Relaxed crystal structures

LiNb6Cl19 (Pmma), relaxed in r2SCAN+rVV10:
{"group": "Pmma", "cell": {"a": 28.051, "b": 6.772, "c": 6.411}, "sites": [["Li", "2a", 0, 0, 0], ["Nb", "4j", 0.1893, 0.5, 0.2832], ["Nb", "8l", 0.1057, 0.2879, 0.1561], ["Cl", "2f", 0.25, 0.5, 0.5806], ["Cl", "4i", 0.0557, 0, 0.3099], ["Cl", "4i", 0.1534, 0, 0.0119], ["Cl", "4j", 0.0505, 0.5, 0.3373], ["Cl", "4j", 0.1547, 0.5, 0.9345], ["Cl", "4k", 0.25, 0.2619, 0.1356], ["Cl", "8l", 0.0552, 0.2539, 0.8573], ["Cl", "8l", 0.1507, 0.2456, 0.4795]]}

LiBi2Cl7 (P-1), relaxed in r2SCAN+rVV10:
{"group": "P-1", "cell": {"a": 7.081, "b": 8.301, "c": 10.635, "alpha": 74.56, "beta": 71.06, "gamma": 74.08}, "sites": [["Li", "2i", 0.1777, 0.39, 0.3838], ["Bi", "2i", 0.0851, 0.2523, 0.9614], ["Bi", "2i", 0.1925, 0.8736, 0.3281], ["Cl", "2i", 0.1227, 0.9676, 0.8385], ["Cl", "2i", 0.1824, 0.5929, 0.5212], ["Cl", "2i", 0.1957, 0.5623, 0.8681], ["Cl", "2i", 0.2177, 0.6231, 0.1845], ["Cl", "2i", 0.2288, 0.0719, 0.4817], ["Cl", "2i", 0.338, 0.1542, 0.1174], ["Cl", "2i", 0.4235, 0.2389, 0.7075]]}

LiGeCl3 (R3c), relaxed in r2SCAN+rVV10:
{"group": "R3c", "cell": {"a": 6.746, "c": 18.294}, "sites": [["Li", "6a", 0, 0, 0], ["Ge", "6a", 0, 0, 0.1761], ["Cl", "18b", 0.0169, 0.4256, 0.2655]]}

LiPbCl3 (Cmcm), relaxed in r2SCAN+rVV10:
{"group": "Cmcm", "cell": {"a": 3.945, "b": 12.233, "c": 9.139}, "sites": [["Li", "4a", 0, 0, 0], ["Pb", "4c", 0, 0.2593, 0.25], ["Cl", "4c", 0, 0.9306, 0.25], ["Cl", "8f", 0, 0.6379, 0.0558]]}
